Relaxed structures: amorphous SiO2/HfO2 with an oxide layer of 75% In and 25% Y

Each slab has the added oxide between SiO2 below and HfO2 above. Learned potentials melted, quenched and relaxed it. DFT then relaxed only its middle, for up to 12 steps.

A slab (Hf24In6O108Si24Y2), relaxed in r2SCAN:
164
Lattice="10.5 0 0 0 10.5 0 0 0 29" pbc="T T F"
O 7.79 6.24 5.289
O 4.939 6.402 5.341
O 10.41 6.859 5.28
O 6.233 4.165 5.514
O 9.533 4.225 5.62
O 2.525 7.428 5.664
O 0.733 9.463 5.651
O 2.498 0.951 5.83
Si 6.339 5.727 5.845
O 10.414 1.648 5.936
O 7.831 2.153 5.911
Si 9.263 5.832 5.872
Si 0.988 7.881 6
O 5.089 1.95 6.073
Si 1.001 0.464 6.277
Si 9.294 2.764 6.345
Si 6.422 2.822 6.382
Si 3.802 6.824 6.456
Si 3.625 1.691 6.741
O 2.949 3.075 7.228
O 4.55 7.909 7.421
O 3.467 5.588 7.49
O 6.349 5.993 7.451
O 9.305 6.053 7.496
O 0.857 7.606 7.602
O 1.061 4.887 7.839
O 0.977 0.293 7.883
O 7.126 8.416 7.926
O 3.947 0.714 7.974
O 9.174 3.035 7.969
O 6.599 3.22 7.969
Si 2.572 4.368 8.102
Si 0.24 6.236 8.232
Si 5.906 7.375 8.156
O 9.079 9.995 8.615
O 6.504 0.295 8.719
Si 7.905 3.385 8.946
Si 7.565 9.588 8.945
Si 0.076 10.337 9.133
Si 5.01 0.749 9.211
O 7.803 4.936 9.573
O 2.769 4.074 9.662
O 5.722 6.853 9.67
O 0.132 6.339 9.839
O 4.91 2.231 9.873
O 0.946 9.208 9.937
O 10.376 0.996 10.208
O 7.878 2.454 10.22
Si 6.642 5.716 10.405
O 4.572 10.236 10.38
O 7.574 9.035 10.491
O 5.703 4.536 10.998
Si 5.069 3.072 11.234
Si 2.235 3.864 11.172
O 1.188 2.686 11.378
Si 0.396 6.228 11.441
Si 1.447 9.021 11.461
O 7.246 6.586 11.631
Si 0.324 1.346 11.715
O 1.708 5.283 11.697
O 3.014 8.76 11.72
Si 7.198 8.223 11.873
Si 4.409 9.594 11.851
O 3.589 3.344 11.953
O 0.697 7.714 12.043
O 5.646 8.624 12.195
Y 7.952 2.818 12.26
O 9.683 5.591 12.266
O 1.099 10.436 12.278
O 5.819 2.315 12.42
O 9.592 1.596 12.666
O 4.3 0.141 13.092
O 8.199 8.423 13.112
In 3.815 2.129 13.893
O 1.653 2.085 13.957
O 7.901 4.147 14.062
Hf 8.907 5.818 14.132
In 1.2 0.216 14.71
O 3.093 3.931 15.039
O 10.395 5.092 15.114
In 8.111 9.249 15.097
In 5.053 10.126 15.121
O 5.446 2.906 15.156
O 5.418 5.489 15.186
O 6.109 8.418 15.178
O 6.93 0.679 15.256
O 3.172 0.426 15.447
O 10.036 9.905 15.378
O 9.635 2.388 15.469
Hf 0.955 3.31 15.508
Hf 7.72 2.789 15.697
Si 4.582 4.202 15.672
O 8.232 6.958 15.671
Hf 6.117 6.882 16.401
O 1.336 1.778 16.856
O 8.112 4.334 17.054
O 4.29 7.201 17.148
O 1.16 4.303 17.305
O 4.389 4.388 17.279
O 1.1 6.954 17.321
O 7.975 9.68 17.343
O 4.756 9.789 17.324
In 9.886 5.693 17.372
Y 9.904 0.519 17.463
O 4.73 1.758 17.512
O 7.891 1.836 17.458
O 1.321 9.772 17.52
Hf 2.959 0.57 17.691
In 2.791 5.847 17.792
Hf 6.344 0.585 17.95
O 6.517 7.392 18.364
O 9.599 7.278 18.725
Hf 1.017 8.325 18.859
Hf 4.548 8.38 18.892
O 9.923 2.089 18.984
Hf 1.101 3.145 19
Hf 4.675 3.211 19.001
Hf 8.072 3.314 18.977
Hf 8.103 8.496 19.005
O 2.779 2.024 19.088
O 2.822 7.384 19.284
O 6.388 1.971 19.395
O 2.888 4.517 19.445
O 6.357 4.472 19.399
O 9.814 4.579 19.352
O 9.844 9.732 19.384
O 3.127 9.886 19.364
O 6.323 9.735 19.465
O 1.118 3.381 21.069
O 4.616 3.38 21.069
O 8.117 3.38 21.07
O 1.115 8.631 21.07
O 4.617 8.631 21.072
O 8.117 8.631 21.072
O 1.118 0.656 21.265
O 4.619 0.655 21.264
O 8.117 0.655 21.269
O 1.12 5.906 21.262
O 4.616 5.905 21.265
O 8.118 5.904 21.268
Hf 2.868 4.791 21.554
Hf 6.366 4.792 21.554
Hf 9.868 4.792 21.553
Hf 2.867 10.043 21.554
Hf 6.367 10.041 21.558
Hf 9.867 10.041 21.556
Hf 1.119 2.128 22.652
Hf 4.618 2.126 22.652
Hf 8.117 2.127 22.654
Hf 1.119 7.376 22.652
Hf 4.617 7.376 22.654
Hf 8.118 7.376 22.654
O 2.867 3.42 23.025
O 6.363 3.419 23.024
O 9.868 3.418 23.023
O 2.863 8.67 23.024
O 6.367 8.669 23.03
O 9.867 8.666 23.027
O 2.869 0.98 23.078
O 6.366 0.979 23.083
O 9.868 0.979 23.079
O 2.868 6.229 23.081
O 6.366 6.23 23.078
O 9.87 6.227 23.078

A slab (Hf24In6O108Si24Y2), relaxed in r2SCAN:
164
Lattice="10.5 0 0 0 10.5 0 0 0 29" pbc="T T F"
O 7.074 5.351 5.283
O 8.519 3.264 5.354
O 4.987 6.878 5.443
O 9.658 9.838 5.475
O 0.181 1.954 5.623
O 0.359 4.674 5.635
O 10.15 7.222 5.646
O 5.812 2.971 5.721
O 2.232 6.563 5.713
O 7.643 7.976 5.724
O 3.707 4.437 5.758
Si 6.57 6.749 5.934
Si 9.993 3.36 6.046
Si 7.146 3.866 5.952
Si 3.713 6.039 6.106
Si 0.732 6.16 6.215
Si 9.18 8.419 6.151
Si 0.029 0.477 6.274
O 3.584 1.677 6.366
Si 4.358 3.107 6.455
O 1.559 10.446 6.483
Si 2.772 0.63 7.325
O 6.54 6.491 7.522
O 7.267 3.893 7.576
O 9.779 0.637 7.719
O 9.819 3.483 7.657
O 3.912 6.239 7.71
O 0.684 6.24 7.845
O 9.44 8.628 7.77
O 3.672 9.899 7.926
O 4.418 3.445 8.025
Si 8.556 4.02 8.531
Si 5.299 6.483 8.534
O 2.139 1.494 8.553
Si 9.726 9.904 8.795
O 8.817 5.601 8.854
O 5.27 8.029 8.994
Si 3.305 2.703 9.072
Si 10.302 6.087 9.208
Si 4.186 9.136 9.273
O 0.729 9.726 9.353
O 8.356 2.948 9.725
O 2.355 3.752 9.783
O 5.519 5.585 9.878
O 8.905 0.175 9.978
O 2.876 8.509 10.02
O 4.244 2.091 10.221
O 0.263 4.932 10.206
O 10.124 7.377 10.201
O 4.9 10.118 10.349
O 0.191 2.242 10.531
Si 9.107 1.745 10.558
Si 1.745 9.535 10.557
Si 1.034 3.62 10.709
Si 4.1 0.79 11.146
O 2.517 0.308 11.204
Si 5.739 5.492 11.504
Si 10.352 7.624 11.784
O 0.912 8.911 11.817
O 8.542 1.684 12.041
O 6.617 4.281 12.02
O 6.199 6.989 12.168
O 1.386 3.891 12.267
O 4.296 5.604 12.39
O 4.712 0.96 12.6
O 0.776 6.553 12.555
O 9.05 8.025 12.641
O 9.471 4.747 12.97
In 8.055 3.317 13.143
Si 0.542 4.989 13.145
Si 4.908 6.882 13.219
O 4.054 8.292 13.22
In 5.538 9.79 13.402
Y 1.877 8.903 13.958
Si 8.837 8.875 14.05
O 7.48 9.772 13.999
O 10.212 9.697 14.243
O 1.088 5.086 14.633
O 5.394 6.688 14.742
O 2.138 0.263 14.787
O 8.273 2.221 14.962
O 5.213 0.125 15.254
O 8.691 7.802 15.334
In 3.551 1.53 15.524
Y 0.024 1.006 15.584
In 7.054 6.212 15.719
O 8.701 5.054 15.797
In 10.464 6.292 15.805
O 1.508 7.838 15.761
Hf 6.938 1.035 15.904
O 1.585 2.567 15.978
O 5.402 2.603 15.966
O 8.639 10.441 16.424
In 8.671 3.749 17.434
O 6.85 7.591 17.387
O 0.523 10.206 17.4
O 6.601 4.903 17.475
O 0.21 4.953 17.547
O 3.462 2.064 17.609
O 3.55 7.341 17.557
O 10.228 7.634 17.596
Hf 1.778 8.524 17.645
Hf 8.565 8.803 17.564
O 3.43 9.863 17.65
O 6.475 10.124 17.566
O 3.413 4.56 17.674
O 7.219 2.179 17.805
O 10.117 2.261 17.835
Hf 1.651 3.363 17.791
Hf 5.125 3.374 17.863
Hf 5.058 8.596 17.996
Hf 0.105 0.698 19.08
Hf 3.386 5.969 19.125
Hf 3.371 0.748 19.152
Hf 6.751 0.749 19.184
Hf 6.902 6.081 19.171
Hf 10.362 6.151 19.176
O 1.647 7.184 19.202
O 1.686 1.947 19.323
O 8.539 7.283 19.325
O 8.68 10.182 19.322
O 5.147 1.938 19.376
O 5.202 7.209 19.444
O 8.64 4.68 19.475
O 1.66 4.689 19.642
O 5.182 4.658 19.619
O 1.681 9.89 19.628
O 5.138 9.886 19.645
O 3.408 0.562 21.261
O 6.914 0.558 21.261
O 10.411 0.561 21.264
O 3.408 5.812 21.263
O 6.913 5.809 21.258
O 10.414 5.81 21.258
O 3.412 3.283 21.458
O 6.912 3.281 21.451
O 10.412 3.281 21.46
O 3.411 8.534 21.46
O 6.913 8.53 21.454
O 10.411 8.533 21.455
Hf 1.662 4.398 21.747
Hf 5.162 4.397 21.742
Hf 8.662 4.396 21.741
Hf 1.66 9.648 21.747
Hf 5.162 9.646 21.743
Hf 8.662 9.648 21.745
Hf 3.412 1.81 22.847
Hf 6.911 1.811 22.844
Hf 3.41 7.061 22.848
Hf 6.912 7.059 22.844
Hf 10.411 7.059 22.844
Hf 10.411 1.81 22.851
O 1.661 0.516 23.222
O 5.161 0.514 23.216
O 8.662 0.515 23.22
O 1.659 5.765 23.221
O 5.163 5.763 23.217
O 8.663 5.765 23.214
O 1.662 2.958 23.274
O 5.163 2.956 23.269
O 8.658 2.958 23.271
O 1.659 8.208 23.272
O 5.162 8.205 23.271
O 8.66 8.207 23.271

A slab (Hf24In6O108Si24Y2), relaxed in r2SCAN:
164
Lattice="10.5 0 0 0 10.5 0 0 0 29" pbc="T T F"
O 1.726 0.815 5.218
O 8.563 4.352 5.271
O 9.904 9.843 5.339
O 4.494 1.259 5.416
O 8.873 7.211 5.351
O 7.326 1.817 5.542
O 9.898 2.016 5.576
O 2.766 3.223 5.599
O 5.592 3.574 5.823
Si 0.227 0.651 5.88
Si 2.967 1.622 5.91
Si 8.208 5.837 5.927
O 6.58 5.995 5.88
Si 8.563 2.838 5.957
Si 5.797 2.002 6.084
O 1.761 5.754 6.103
Si 9.53 8.482 6.166
Si 2.728 4.519 6.552
Si 5.654 4.928 6.688
O 0.451 7.987 6.72
O 4.114 5.325 6.814
Si 1.43 6.865 7.254
O 8.553 8.902 7.38
O 0.432 0.506 7.495
O 2.876 1.287 7.504
O 8.64 5.703 7.498
O 8.455 3.114 7.571
O 5.712 1.647 7.655
O 2.737 7.598 7.885
O 2.188 3.916 7.968
O 6.353 4.644 8.134
Si 7.969 4.474 8.345
Si 1.719 0.686 8.479
O 0.811 6.047 8.507
O 6.681 10.021 8.797
Si 8.082 9.222 8.877
Si 5.94 0.933 9.031
O 1.936 9.708 9.101
Si 1.61 4.808 9.24
Si 2.745 8.337 9.359
O 4.445 0.784 9.626
O 7.929 7.839 9.739
O 9.107 10.157 9.72
O 1.559 1.615 9.78
O 8.309 4.332 9.891
O 4.184 8.781 9.981
O 6.756 1.702 10.206
O 0.405 4.26 10.175
O 2.853 5.165 10.236
O 2.148 7.523 10.637
Si 4.267 10.185 10.791
Si 9.521 4.625 10.921
Si 1.627 1.053 11.306
Si 8.256 7.456 11.297
Si 9.354 10.134 11.325
O 9.184 6.122 11.443
Si 2.874 6.286 11.466
O 0.353 0.108 11.57
O 2.968 0.186 11.641
Si 6.64 1.035 11.69
O 5.635 10.233 11.662
O 9.182 8.645 11.903
O 4.363 6.654 12.028
O 8.159 0.519 12.065
O 6.898 7.385 12.137
O 1.504 2.386 12.223
O 9.523 3.641 12.222
O 1.987 5.807 12.715
O 6.106 2.042 12.791
Si 0.166 2.793 13.06
Si 5.615 6.952 13.068
O 10.054 1.454 13.633
O 6.07 5.507 13.694
O 0.611 3.691 14.328
In 2.481 4.691 14.313
O 5.277 7.984 14.258
In 8.274 1.257 14.446
O 4.044 3.506 14.483
Hf 5.367 2.164 14.672
In 7.63 4.932 14.707
O 6.597 0.286 14.864
O 7.14 2.989 15.156
O 0.266 8.249 15.498
Y 5.404 9.436 15.931
O 4.383 0.969 15.992
O 9.113 5.07 15.993
O 1.633 1.195 16.14
O 9.375 1.17 16.208
In 0.332 2.887 16.297
O 1.804 4.956 16.279
In 0.314 10.07 16.338
In 0.218 6.441 16.357
Hf 3.122 1.244 17.576
O 4.08 3.116 17.806
O 4.091 9.622 17.755
O 6.742 9.709 17.897
O 9.509 3.22 17.95
O 9.415 9.713 18.021
Y 8.13 1.249 18.113
O 1.616 2.918 18.104
O 6.862 3.133 18.14
O 3.991 6.505 18.064
O 6.86 6.501 18.126
O 9.36 6.565 18.091
O 1.46 6.664 18.142
O 1.607 9.895 18.127
Hf 2.847 4.718 18.303
Hf 8.149 4.759 18.466
Hf 2.864 8.192 18.58
Hf 8.144 8.195 18.596
O 4.295 1.144 19.371
Hf 5.421 2.924 19.524
Hf 5.437 6.426 19.618
Hf 5.457 9.98 19.577
O 9.568 1.244 19.697
Hf 0.28 2.907 19.668
Hf 0.177 6.497 19.738
Hf 0.246 10.051 19.693
O 4.325 4.68 19.777
O 9.549 4.753 19.928
O 4.322 8.237 19.949
O 6.735 1.143 20.025
O 1.619 4.762 20
O 9.542 8.22 20.047
O 6.846 4.789 20.093
O 6.831 8.253 20.114
O 1.511 1.215 20.157
O 1.585 8.235 20.157
O 0.413 2.975 21.765
O 5.663 2.975 21.771
O 0.411 6.477 21.766
O 5.661 6.478 21.771
O 0.411 9.975 21.766
O 5.66 9.976 21.772
O 2.942 2.976 21.965
O 8.19 2.977 21.968
O 2.94 6.476 21.965
O 8.188 6.479 21.969
O 2.939 9.976 21.965
O 8.188 9.977 21.969
Hf 1.828 1.226 22.249
Hf 1.829 4.724 22.25
Hf 1.827 8.226 22.25
Hf 7.077 1.227 22.257
Hf 7.079 4.727 22.255
Hf 7.075 8.227 22.258
Hf 4.414 2.975 23.355
Hf 9.666 2.976 23.353
Hf 4.412 6.475 23.355
Hf 9.664 6.477 23.352
Hf 4.411 9.976 23.356
Hf 9.664 9.976 23.353
O 0.459 1.227 23.721
O 5.708 1.226 23.728
O 0.46 4.724 23.72
O 5.708 4.725 23.725
O 0.459 8.227 23.723
O 5.707 8.226 23.73
O 3.266 1.227 23.778
O 8.519 1.227 23.781
O 3.268 4.726 23.779
O 8.52 4.729 23.78
O 3.266 8.226 23.777
O 8.519 8.228 23.782

A slab (Hf24In6O108Si24Y2), relaxed in r2SCAN:
164
Lattice="10.5 0 0 0 10.5 0 0 0 29" pbc="T T F"
O 0.976 9.902 5.25
O 9.453 1.031 5.258
O 2.692 1.472 5.27
O 3.424 9.337 5.443
O 3.265 4.152 5.493
O 4.354 6.725 5.516
O 9.105 8.671 5.457
O 8.498 3.562 5.639
Si 9.963 10.041 5.769
O 0.69 3.065 5.888
O 5.934 4.643 5.928
Si 2.359 10.477 5.865
Si 2.338 2.895 6.021
O 8.193 6.123 5.983
Si 9.647 2.476 6.053
Si 4.397 5.188 6.131
Si 4.208 8.184 6.263
Si 7.524 4.675 6.368
O 5.645 8.907 6.542
Si 8.807 7.499 6.59
O 9.979 10.101 7.392
O 2.252 0.192 7.497
O 10.143 7.243 7.453
O 9.347 2.107 7.616
O 2.799 2.696 7.577
O 3.351 7.867 7.616
O 7.481 0.161 7.743
O 3.961 5.355 7.699
O 7.769 8.031 7.697
Si 6.704 9.219 7.727
O 7.533 4.379 7.954
Si 9.003 0.622 8.173
Si 2.952 1.328 8.442
Si 3.072 6.487 8.452
O 1.5 6.109 8.585
O 4.458 0.77 8.705
Si 0.368 7.232 8.896
O 5.902 9.106 9.105
Si 7.496 4.231 9.563
O 1.069 8.53 9.558
O 9.153 0.831 9.745
O 2.143 1.422 9.813
Si 5.155 10.332 9.793
O 3.591 6.568 10.007
O 9.732 6.767 9.979
O 8.9 3.56 10.063
O 6.357 3.23 10.199
O 7.168 5.665 10.245
O 6.208 0.676 10.651
Si 9.216 2.117 10.729
O 4.14 9.608 10.838
O 8.628 9.028 11.105
Si 9.42 7.651 11.301
Si 1.662 1.582 11.351
Si 6.398 2.119 11.397
In 1.87 8.82 11.421
O 0.111 2.047 11.459
O 5.913 7.628 11.479
Si 6.888 6.33 11.692
O 8.013 1.84 11.829
O 2.415 2.891 11.915
In 3.978 5.917 11.878
Si 4.866 8.746 12.068
O 1.849 0.21 12.158
O 8.37 6.74 12.294
O 0.251 7.657 12.281
O 3.523 7.949 12.569
In 7.813 10.128 12.649
O 5.52 2.271 12.683
O 6.009 5.412 12.677
O 5.712 9.729 12.995
Si 2.236 3.642 13.351
O 3.243 4.877 13.367
O 0.71 4.188 13.592
O 9.47 9.464 13.854
In 9.572 7.406 14.181
O 2.622 2.482 14.415
O 7.491 0.759 14.468
O 8.642 4.516 14.524
Y 5.295 1.2 14.626
Si 10.21 4.411 14.881
Y 6.545 4.858 15.025
O 7.675 8.238 15.052
O 0.016 6.028 15.396
O 5.523 3.114 15.574
Hf 8.771 10.233 15.58
O 5.51 6.792 15.665
O 5.47 9.618 15.699
O 0.294 0.038 15.828
Hf 1.723 1.414 15.827
O 0.177 3.122 15.834
Si 6.257 8.205 15.824
O 3.501 0.805 16.51
O 8.877 9.021 17.236
O 9.017 1.268 17.45
O 6.526 5.021 17.453
O 6.424 8.276 17.506
O 6.155 1.248 17.605
O 9.137 4.776 17.564
O 3.91 4.948 17.565
O 3.863 8.259 17.642
In 5.203 3.216 17.652
O 1.193 4.731 17.703
In 10.474 6.486 17.73
O 0.951 8.392 17.729
Hf 4.974 10.052 17.749
O 1.143 1.463 17.762
Hf 10.285 3.178 17.979
Hf 5.017 6.548 17.963
Hf 10.383 10.162 18.07
O 3.627 2.937 19.047
Hf 7.624 1.369 19.088
Hf 2.543 4.825 19.135
Hf 7.749 4.903 19.079
O 8.85 6.777 19.083
Hf 2.448 8.272 19.146
Hf 7.771 8.447 19.123
O 3.592 10.236 19.184
Hf 2.485 1.389 19.294
O 8.835 3.047 19.365
O 6.38 3.153 19.527
O 3.637 6.58 19.475
O 6.301 10.023 19.498
O 8.904 10.144 19.495
O 1.165 6.582 19.603
O 6.356 6.612 19.574
O 1.097 3.1 19.659
O 1.135 10.122 19.657
O 2.257 1.36 21.265
O 7.507 1.359 21.267
O 2.256 4.853 21.264
O 7.506 4.856 21.268
O 2.255 8.359 21.261
O 7.504 8.357 21.266
O 4.979 1.355 21.455
O 10.229 1.362 21.462
O 4.978 4.851 21.46
O 10.227 4.858 21.459
O 4.977 8.353 21.458
O 10.227 8.359 21.461
Hf 0.846 3.11 21.75
Hf 6.096 3.104 21.748
Hf 0.841 6.607 21.745
Hf 6.092 6.603 21.749
Hf 0.843 10.11 21.747
Hf 6.094 10.105 21.748
Hf 3.511 1.353 22.849
Hf 3.507 4.851 22.849
Hf 3.505 8.353 22.846
Hf 8.759 1.359 22.852
Hf 8.759 4.856 22.852
Hf 8.756 8.357 22.851
O 2.215 3.108 23.225
O 7.465 3.107 23.225
O 2.211 6.609 23.216
O 7.461 6.61 23.224
O 2.213 10.105 23.221
O 7.462 10.107 23.223
O 4.657 3.1 23.274
O 9.907 3.11 23.278
O 4.652 6.602 23.273
O 9.903 6.606 23.274
O 4.655 10.104 23.27
O 9.904 10.109 23.273

A slab (Hf24In6O108Si24Y2), relaxed in r2SCAN:
164
Lattice="10.5 0 0 0 10.5 0 0 0 29" pbc="T T F"
O 9.097 1.572 5.143
O 8.231 4.339 5.232
O 7.171 6.848 5.233
O 8.261 9.441 5.289
O 0.413 10.182 5.532
Si 9.341 0.075 5.794
Si 8.939 3.014 5.935
O 5.529 4.785 5.904
Si 7.1 5.345 5.914
Si 7.196 8.347 5.921
O 5.653 8.899 5.939
O 3.192 10.084 5.884
O 5.599 0.946 6.117
O 10.487 3.394 6.446
O 2.897 3.779 6.356
Si 4.717 10.113 6.504
Si 1.708 10.411 6.516
O 1.726 1.472 6.955
O 7.702 2.66 6.959
Si 1.526 3.075 7.02
Si 4.393 4.19 6.962
Si 6.295 1.896 7.256
O 9.164 0.213 7.412
O 7.541 5.536 7.473
O 7.702 8.119 7.451
O 5.116 2.912 7.658
O 1.435 9.415 7.772
O 4.487 10.1 8.113
O 4.138 5.215 8.195
O 6.744 0.899 8.447
Si 7.386 6.855 8.417
O 1.603 3.578 8.553
Si 8.28 0.438 8.732
O 5.848 6.997 8.916
O 9.005 1.711 9.411
Si 1.445 9.222 9.369
Si 5.024 5.712 9.476
Si 4.241 9.924 9.704
O 8.26 6.762 9.757
O 0.545 7.952 9.755
O 2.967 8.919 9.848
O 8.161 9.711 9.76
O 0.455 5.448 9.893
Si 1.247 4.056 10.026
O 0.798 0.004 10.117
O 6.053 4.556 10.083
O 5.577 9.303 10.341
O 3.785 0.786 10.491
Si 9.383 2.312 10.838
O 0.313 3.023 10.781
O 4.188 6.223 10.765
Si 0.485 6.765 10.818
Si 7.023 9.687 10.944
O 2.547 4.267 10.983
O 8.28 3.449 11.183
Si 6.956 4.303 11.416
Si 8.186 7.016 11.365
Si 0.466 0.168 11.718
O 7.004 0.596 11.673
Si 3.031 5.622 11.733
O 1.768 6.646 11.823
O 9.707 6.784 11.815
O 7.499 8.389 11.825
O 9.669 1.141 11.915
O 7.264 5.818 12.038
Si 3.365 0.804 12.101
O 1.772 0.861 12.379
O 0.19 9.248 12.362
O 6.223 3.687 12.728
O 4.059 9.956 12.672
O 3.981 2.071 12.871
In 5.933 1.603 13.028
O 3.606 5.438 13.247
Y 5.757 5.494 14.044
In 0.595 8.462 14.149
In 4.655 9.043 14.338
O 2.613 8.011 14.406
O 6.162 7.592 14.549
O 6.108 0.334 14.649
O 9.378 7.488 14.627
In 2.635 6.097 15.085
O 8.361 2.507 15.313
O 7.365 5.175 15.598
Hf 7.873 7.552 15.747
O 0.596 9.91 15.689
O 4.504 5.72 15.907
Hf 7.324 0.92 16.091
O 0.95 5.883 16.126
Si 7.661 3.688 16.218
O 4.048 9.521 16.244
O 8.039 9.495 16.211
In 2.356 0.155 16.361
O 6.24 2.791 16.425
O 8.676 3.85 17.541
O 9.019 7.281 17.481
In 9.977 9.532 17.474
O 3.461 1.378 17.631
O 8.8 1.009 17.706
O 6.496 7.476 17.707
Hf 5.085 5.908 17.797
O 6.232 0.712 17.93
Hf 0.153 6.12 17.889
O 0.925 0.788 17.971
O 1.004 7.976 18.005
O 0.805 4.104 18.123
Y 5.12 9.239 18.106
O 6.255 4.334 18.235
O 3.756 4.377 18.232
Hf 10.157 2.434 18.335
Hf 5.021 2.592 18.329
O 3.88 7.254 18.573
O 8.819 9.379 19.243
Hf 7.817 7.56 19.391
O 3.516 9.67 19.408
Hf 7.65 0.626 19.487
Hf 2.377 0.802 19.511
Hf 2.286 4.082 19.526
O 9.026 5.854 19.514
Hf 7.736 4.279 19.559
Hf 2.27 8.011 19.551
O 8.873 2.487 19.82
O 1.433 6.023 19.795
O 6.335 2.411 19.928
O 3.605 2.455 19.871
O 1.034 2.446 19.98
O 6.438 6.057 20.004
O 6.43 9.442 19.964
O 1.121 9.619 20.083
O 2.298 0.746 21.631
O 7.55 0.754 21.638
O 7.55 4.244 21.638
O 2.3 4.25 21.632
O 2.3 7.748 21.636
O 7.549 7.748 21.637
O 5.022 0.75 21.827
O 10.271 0.748 21.826
O 5.022 4.247 21.83
O 10.273 4.25 21.829
O 5.023 7.748 21.831
O 10.271 7.749 21.83
Hf 0.887 2.499 22.113
Hf 6.14 2.499 22.123
Hf 0.888 6 22.119
Hf 6.137 5.997 22.12
Hf 0.887 9.499 22.117
Hf 6.137 9.5 22.118
Hf 3.55 0.747 23.216
Hf 8.803 0.748 23.221
Hf 3.55 4.246 23.219
Hf 8.803 4.247 23.222
Hf 3.551 7.747 23.22
Hf 8.802 7.748 23.221
O 2.256 2.499 23.586
O 4.698 2.496 23.645
O 7.507 2.501 23.601
O 9.951 2.497 23.642
O 2.256 5.999 23.593
O 4.698 5.997 23.645
O 7.507 6 23.593
O 9.949 5.998 23.644
O 2.257 9.502 23.591
O 4.697 9.498 23.642
O 7.507 9.502 23.591
O 9.949 9.499 23.645

A slab (Hf24In6O108Si24Y2), relaxed in r2SCAN:
164
Lattice="10.5 0 0 0 10.5 0 0 0 29" pbc="T T F"
O 8.393 4.509 5.076
O 8.244 7.063 5.066
O 7.973 9.884 5.15
O 0.347 5.81 5.287
O 7.394 2.097 5.418
O 5.726 4.216 5.551
O 3.001 4.612 5.58
Si 9.213 5.822 5.602
O 9.852 1.128 5.754
Si 8.248 0.815 5.926
Si 7.237 3.66 5.854
Si 8.273 8.459 5.907
O 0.649 3.451 5.997
Si 1.443 4.853 6.09
O 4.195 2.248 6.187
Si 4.308 3.884 6.274
O 9.821 8.393 6.344
Si 0.405 1.994 6.634
O 1.873 1.411 6.885
O 9.158 5.789 7.229
O 1.326 9.439 7.154
Si 3.43 1.327 7.274
O 7.431 8.527 7.322
O 3.8 10.243 7.379
O 7.784 0.582 7.48
O 7.485 3.846 7.467
O 1.698 5.361 7.621
Si 0.031 8.687 7.746
O 4.382 4.26 7.878
O 3.086 7.684 7.941
O 10.147 2.132 8.029
Si 2.68 9.255 8.002
Si 8.338 4.94 8.325
Si 7.905 9.722 8.361
Si 1.965 6.646 8.56
O 0.535 7.417 8.617
O 3.798 1.893 8.746
O 9.495 9.501 8.691
Si 4.186 3.348 9.293
O 9.493 4.208 9.279
O 7.429 5.873 9.268
O 2.204 9.966 9.393
Si 9.674 2.55 9.525
O 7.145 9.909 9.704
O 3.046 4.088 10.138
O 8.269 2.207 10.211
O 2.177 6.45 10.159
O 0.477 1.735 10.256
Si 1.514 0.497 10.48
O 5.147 2.631 10.54
Si 7.511 6.566 10.771
O 6.376 7.752 10.821
O 4.971 10.243 10.862
Si 6.399 9.38 11.029
O 9.007 7.112 11.081
Si 2.951 5.332 11.195
O 2.807 1.17 11.251
Si 4.441 1.207 11.306
Y 0.492 7.498 11.528
O 0.855 9.86 11.452
O 4.343 5.898 11.62
In 7.208 3.287 11.713
O 7.098 5.394 11.824
O 1.782 5.311 12.329
O 7.033 9.73 12.421
O 4.841 1.439 12.85
O 8.699 2.768 12.933
O 3.292 3.601 13.325
In 5.44 5.767 13.372
In 1.385 10.341 13.405
O 5.872 3.696 13.471
O 1.328 8.256 13.463
Si 4.569 2.754 13.854
O 10.141 0.745 14.014
Si 2.184 4.762 13.987
Si 8.858 1.757 14.139
Y 6.27 9.654 14.424
O 0.872 5.968 14.482
O 5.798 7.388 14.542
O 3.43 5.777 14.551
O 2.26 0.914 14.819
O 7.539 1.038 14.752
O 1.24 3.637 14.754
Si 0.819 7.544 14.873
O 9.783 7.901 15.078
O 4.21 9.602 15.164
O 4.521 2.201 15.348
O 9.406 2.599 15.453
In 9.975 4.631 15.486
O 8.06 5.556 15.665
In 3.916 7.518 15.732
Hf 0.67 1.563 15.917
O 1.717 8.028 16.125
O 7.497 9.3 16.174
Hf 3.856 0.611 16.402
Hf 8.319 7.568 16.422
O 9.852 0.301 16.898
Hf 7.886 0.833 16.918
O 1.842 0.192 17.187
O 5.794 0.559 17.167
Hf 7.098 4.697 17.346
O 1.201 2.704 17.445
O 7.772 2.813 17.394
O 10.364 5.179 17.378
O 4.534 8.087 17.535
O 5.205 4.507 17.575
O 7.285 6.733 17.916
O 9.552 7.977 18.013
Hf 0.785 9.075 17.965
O 3.707 0.935 18.504
O 2.656 5.559 18.672
Hf 1.018 4.494 18.809
O 7.697 0.812 18.989
Hf 1.753 1.473 18.977
O 8.039 4.716 19.127
O 2.129 8.311 19.106
Hf 5.62 0.807 19.234
Hf 4.207 4.445 19.335
Hf 4.079 7.957 19.398
Hf 8.623 6.63 19.472
In 8.487 2.7 19.604
O 2.608 3.149 19.556
O 0.487 10.333 19.611
O 0.138 2.669 19.826
O 5.463 2.715 19.84
O 10.479 5.87 19.948
O 4.987 6.247 19.924
O 5.267 9.529 20.11
O 7.339 6.967 20.961
O 9.566 8.028 21.062
O 8.953 3.803 21.379
O 3.893 4.401 21.485
O 3.91 1.021 21.645
O 6.524 1.019 21.594
O 9.231 1.123 21.623
O 6.421 4.466 21.604
O 3.96 7.871 21.609
Hf 10.318 9.931 21.559
O 1.139 4.494 21.828
Hf 0.469 6.49 21.811
Hf 5.4 2.747 21.981
Hf 5.506 6.281 22.011
Hf 0.068 2.692 22.088
O 1.211 0.835 22.152
Hf 5.307 9.96 22.323
O 1.232 8.438 22.358
Hf 8.082 7.702 22.682
O 6.106 8.229 22.812
Hf 7.993 4.394 23.006
O 9.385 6.127 23.018
Hf 2.686 4.496 23.13
O 8.821 9.602 23.121
Hf 7.861 1.081 23.159
Hf 2.786 1.217 23.291
Hf 2.927 7.843 23.267
O 4.033 2.817 23.521
O 6.754 2.833 23.489
O 4.112 6.109 23.53
O 6.955 6.068 23.508
O 9.229 2.75 23.64
O 1.657 6.252 23.572
O 1.556 2.826 23.693
O 3.487 9.798 23.716
O 6.244 0.138 23.898
